Relaxed structures from a DFT study of these cases:
- Ir (Fm-3m)
- pseudomorphic Ir on Nb(110)

They can include metastable forms and reference structures, such as a clean host or a free molecule. Learned potentials proposed many of the starting structures, and made any amorphous part.

Whole layers (IrNb8, net moment 0.4 μB), relaxed in r2SCAN+rVV10 with the first 2 atoms held:
9
Lattice="2.8524 0 0 1.9016 2.6893 0 0 0 38.3" pbc="T T F"
Nb 0 0 2
Nb 0.951 1.345 4.329
Nb 2.85 0.001 6.651
Nb 3.798 1.346 8.976
Nb 2.845 0.001 11.303
Nb 3.799 1.341 13.641
Nb 1.91 2.676 15.952
Nb 0.958 1.333 18.297
Ir 2.187 2.481 20.285

Whole layers (IrNb8), relaxed in PBEsol with the first 2 atoms held:
9
Lattice="2.8331 0 0 1.8887 2.6711 0 0 0 38.0407" pbc="T T F"
Nb 0 0 1.986
Nb 0.944 1.336 4.3
Nb 0 0 6.611
Nb 0.944 1.335 8.921
Nb 1.889 2.67 11.23
Nb 0.95 1.331 13.556
Nb 1.908 2.657 15.849
Nb 0.955 1.328 18.185
Ir 2.238 2.425 20.18

Whole layers (IrNb8), relaxed in rev-vdW-DF2 with the first 2 atoms held:
9
Lattice="2.8514 0 0 1.9009 2.6883 0 0 0 38.2862" pbc="T T F"
Nb 0 0 1.999
Nb 0.951 1.344 4.327
Nb 1.901 2.688 6.654
Nb 0.951 1.343 8.979
Nb 1.903 2.686 11.303
Nb 0.959 1.337 13.643
Nb 1.925 2.67 15.951
Nb 0.97 1.33 18.301
Ir 2.28 2.421 20.312

Whole layers (IrNb8), relaxed in RPBE with the first 2 atoms held:
9
Lattice="2.8831 0 0 1.9221 2.7182 0 0 0 38.7117" pbc="T T F"
Nb 0 0 2.022
Nb 0.961 1.359 4.376
Nb 2.882 0 6.723
Nb 3.843 1.359 9.072
Nb 4.803 2.718 11.422
Nb 0.966 1.353 13.786
Nb 1.941 2.702 16.119
Nb 0.98 1.344 18.493
Ir 2.285 2.461 20.504

Whole layers (Ir2Nb8, net moment 0.8 μB), relaxed in r2SCAN+rVV10 with the first 2 atoms held:
10
Lattice="2.8524 0 0 1.9016 2.6893 0 0 0 38.3" pbc="T T F"
Nb 0 0 2
Nb 0.951 1.345 4.329
Nb 1.904 2.688 6.652
Nb 0.958 1.34 8.979
Nb 1.911 2.682 11.305
Nb 0.957 1.338 13.636
Nb 2.84 0.005 15.955
Nb 3.764 1.369 18.285
Ir 2.696 0.107 20.353
Ir 1.344 1.064 22.331

Whole layers (Ir2Nb8, net moment 0.8 μB), relaxed in r2SCAN+rVV10 with the first 2 atoms held:
10
Lattice="2.8524 0 0 1.9016 2.6893 0 0 0 38.3" pbc="T T F"
Nb 0 0 2
Nb 0.951 1.345 4.329
Nb 2.852 0 6.652
Nb 3.801 1.347 8.977
Nb 2.85 0.004 11.302
Nb 0.953 1.346 13.632
Nb 1.923 2.678 15.951
Nb 1.001 1.313 18.28
Ir 2.07 2.574 20.348
Ir 3.423 1.617 22.325

Whole layers (Ir2Nb8), relaxed in PBEsol with the first 2 atoms held:
10
Lattice="2.8331 0 0 1.8887 2.6711 0 0 0 38.0407" pbc="T T F"
Nb 0 0 1.987
Nb 0.944 1.336 4.3
Nb 1.89 2.671 6.612
Nb 0.948 1.334 8.922
Nb 1.892 2.67 11.229
Nb 3.776 1.338 13.545
Nb 2.808 0.016 15.851
Nb 3.721 1.373 18.166
Ir 2.636 0.135 20.241
Ir 1.277 1.097 22.207

Whole layers (Ir2Nb8), relaxed in rev-vdW-DF2 with the first 2 atoms held:
10
Lattice="2.8514 0 0 1.9009 2.6883 0 0 0 38.2862" pbc="T T F"
Nb 0 0 1.999
Nb 0.951 1.344 4.327
Nb 0.001 0 6.655
Nb 0.954 1.343 8.977
Nb 0.003 0.001 11.299
Nb 3.799 1.348 13.629
Nb 2.826 0.019 15.949
Nb 3.746 1.384 18.276
Ir 2.656 0.138 20.362
Ir 1.294 1.101 22.35

Whole layers (Ir2Nb8), relaxed in RPBE with the first 2 atoms held:
10
Lattice="2.8831 0 0 1.9221 2.7182 0 0 0 38.7117" pbc="T T F"
Nb 0 0 2.021
Nb 0.961 1.359 4.376
Nb 1.923 2.718 6.724
Nb 0.966 1.357 9.072
Nb 1.929 2.717 11.421
Nb 0.965 1.36 13.776
Nb 2.865 0.016 16.12
Nb 3.793 1.398 18.472
Ir 2.697 0.133 20.565
Ir 1.323 1.106 22.56

Whole layers (Ir3Nb8, net moment 0.6 μB), relaxed in r2SCAN+rVV10 with the first 2 atoms held:
11
Lattice="2.8524 0 0 1.9016 2.6893 0 0 0 38.3" pbc="T T F"
Nb 0 0 2
Nb 0.951 1.345 4.329
Nb 0.003 0.001 6.652
Nb 0.961 1.348 8.977
Nb 0.018 0.006 11.305
Nb 0.968 1.361 13.632
Nb 2.855 0.034 15.959
Nb 3.744 1.425 18.277
Ir 2.662 0.175 20.348
Ir 1.308 1.134 22.389
Ir 2.74 2.138 24.344

Whole layers (Ir3Nb8), relaxed in r2SCAN+rVV10 with the first 2 atoms held:
11
Lattice="2.8524 0 0 1.9016 2.6893 0 0 0 38.3" pbc="T T F"
Nb 0 0 2
Nb 0.951 1.345 4.329
Nb 1.904 2.689 6.652
Nb 0.956 1.344 8.976
Nb 1.911 2.687 11.304
Nb 0.957 1.346 13.635
Nb 2.845 0.012 15.955
Nb 3.745 1.392 18.274
Ir 2.699 0.116 20.346
Ir 1.359 1.062 22.37
Ir 2.781 0.057 24.278

Whole layers (Ir3Nb8), relaxed in PBEsol with the first 2 atoms held:
11
Lattice="2.8331 0 0 1.8887 2.6711 0 0 0 38.0407" pbc="T T F"
Nb 0 0 1.987
Nb 0.944 1.336 4.3
Nb 1.89 2.667 6.611
Nb 0.947 1.327 8.917
Nb 1.893 2.659 11.225
Nb 0.943 1.324 13.54
Nb 4.709 2.666 15.844
Nb 3.722 1.36 18.151
Ir 2.673 0.099 20.233
Ir 1.338 1.042 22.258
Ir 2.748 0.046 24.181

Whole layers (Ir3Nb8), relaxed in rev-vdW-DF2 with the first 2 atoms held:
11
Lattice="2.8514 0 0 1.9009 2.6883 0 0 0 38.2862" pbc="T T F"
Nb 0 0 1.999
Nb 0.951 1.344 4.327
Nb 1.905 2.685 6.655
Nb 0.958 1.338 8.977
Nb 1.913 2.678 11.301
Nb 0.958 1.336 13.632
Nb 4.748 2.687 15.952
Nb 3.755 1.373 18.273
Ir 2.7 0.103 20.368
Ir 1.359 1.051 22.413
Ir 2.777 0.049 24.353

Whole layers (Ir3Nb8), relaxed in RPBE with the first 2 atoms held:
11
Lattice="2.8831 0 0 1.9221 2.7182 0 0 0 38.7117" pbc="T T F"
Nb 0 0 2.021
Nb 0.961 1.359 4.376
Nb 1.922 2.717 6.724
Nb 0.962 1.357 9.072
Nb 1.925 2.714 11.423
Nb 3.841 1.358 13.78
Nb 2.866 0.007 16.124
Nb 3.778 1.401 18.469
Ir 2.714 0.115 20.571
Ir 1.363 1.069 22.629
Ir 2.799 0.054 24.57

Whole layers (IrNb8), relaxed in r2SCAN+rVV10 with the first 2 atoms held:
9
Lattice="2.8524 0 0 1.9016 2.6893 0 0 0 38.3" pbc="T T F"
Nb 0 0 2
Nb 0.951 1.345 4.329
Nb 1.901 2.688 6.648
Nb 0.949 1.341 8.98
Nb 1.898 2.683 11.302
Nb 0.946 1.336 13.622
Nb 1.896 2.679 15.937
Ir 0.946 1.333 18.052
Nb 1.897 2.678 20.093

Whole layers (IrNb8), relaxed in PBEsol with the first 2 atoms held:
9
Lattice="2.8331 0 0 1.8887 2.6711 0 0 0 38.0407" pbc="T T F"
Nb 0 0 1.986
Nb 0.944 1.336 4.3
Nb 2.833 0.002 6.611
Nb 3.777 1.339 8.923
Nb 2.832 0.005 11.232
Nb 3.776 1.342 13.542
Nb 2.831 0.007 15.847
Ir 3.773 1.344 17.965
Nb 2.828 0.01 20.007

Whole layers (IrNb8), relaxed in rev-vdW-DF2 with the first 2 atoms held:
9
Lattice="2.8514 0 0 1.9009 2.6883 0 0 0 38.2862" pbc="T T F"
Nb 0 0 1.999
Nb 0.951 1.344 4.327
Nb 1.901 2.688 6.652
Nb 0.949 1.34 8.977
Nb 1.9 2.684 11.299
Nb 0.948 1.339 13.623
Nb 1.898 2.679 15.937
Ir 0.951 1.333 18.072
Nb 1.901 2.677 20.131

Whole layers (IrNb8), relaxed in RPBE with the first 2 atoms held:
9
Lattice="2.8831 0 0 1.9221 2.7182 0 0 0 38.7117" pbc="T T F"
Nb 0 0 2.022
Nb 0.961 1.359 4.376
Nb 0 0 6.72
Nb 3.843 1.359 9.072
Nb 2.882 0 11.42
Nb 3.843 1.359 13.765
Nb 2.882 0 16.102
Ir 3.841 1.36 18.25
Nb 2.877 0.003 20.312
